Relaxed point defects in MgSnBi2 (I-42d)

Each is one defect in a periodic cell, named by the atoms that it adds and removes. Nearby atoms may have rearranged, and its site needn't be the most stable one. Unless it was free, the lattice is the bulk crystal's, which may come from another functional.

One Mg vacancy (Bi24Mg11Sn12), relaxed in r2SCAN+rVV10:
47
Lattice="-10.0492 3.3497 -6.6162 -3.3497 10.0492 6.6162 -13.399 6.6995 -26.4649" pbc="T T T"
Sn -16.73 9.974 -26.487
Bi -18.472 8.365 -24.78
Bi -15.083 8.43 -21.557
Bi -18.399 11.7 -21.544
Bi -21.718 15.085 -21.498
Sn -13.455 6.698 -19.86
Mg -16.74 10.066 -19.841
Sn -19.986 13.429 -19.815
Bi -18.215 15.421 -18.571
Bi -11.703 8.375 -18.227
Bi -15.078 11.767 -18.19
Mg -16.823 13.593 -16.752
Sn -20.034 16.689 -16.616
Mg -10.087 6.701 -16.529
Sn -13.389 10.055 -16.542
Bi -15.089 8.35 -14.89
Bi -15.11 15.034 -14.916
Bi -11.739 5.044 -14.845
Mg -13.397 13.388 -13.259
Mg -13.437 6.698 -13.179
Bi -11.702 8.384 -11.578
Bi -15.08 11.695 -11.607
Bi -8.303 5.017 -11.523
Bi -18.52 15.1 -11.517
Sn -10.093 6.637 -9.865
Mg -13.39 10.049 -9.933
Sn -16.754 13.398 -9.933
Mg -6.855 3.254 -9.734
Bi -8.328 8.46 -8.413
Bi -11.68 11.678 -8.273
Sn -6.788 6.693 -6.659
Mg -9.996 9.992 -6.626
Sn -13.359 13.393 -6.595
Bi -8.573 4.725 -5.361
Bi -11.692 8.344 -4.955
Mg -9.96 6.528 -3.49
Sn -6.784 3.387 -3.392
Bi -5.023 5.013 -1.686
Bi -8.408 8.301 -1.721
Bi -1.325 1.501 -1.262
Bi -11.987 11.904 -1.25
Mg -6.67 6.725 -0.01
Sn -10.013 10.091 -0.013
Bi -5.022 8.378 1.715
Bi -8.286 11.669 1.784
Sn -3.235 6.76 3.385
Mg -6.487 10.122 3.516
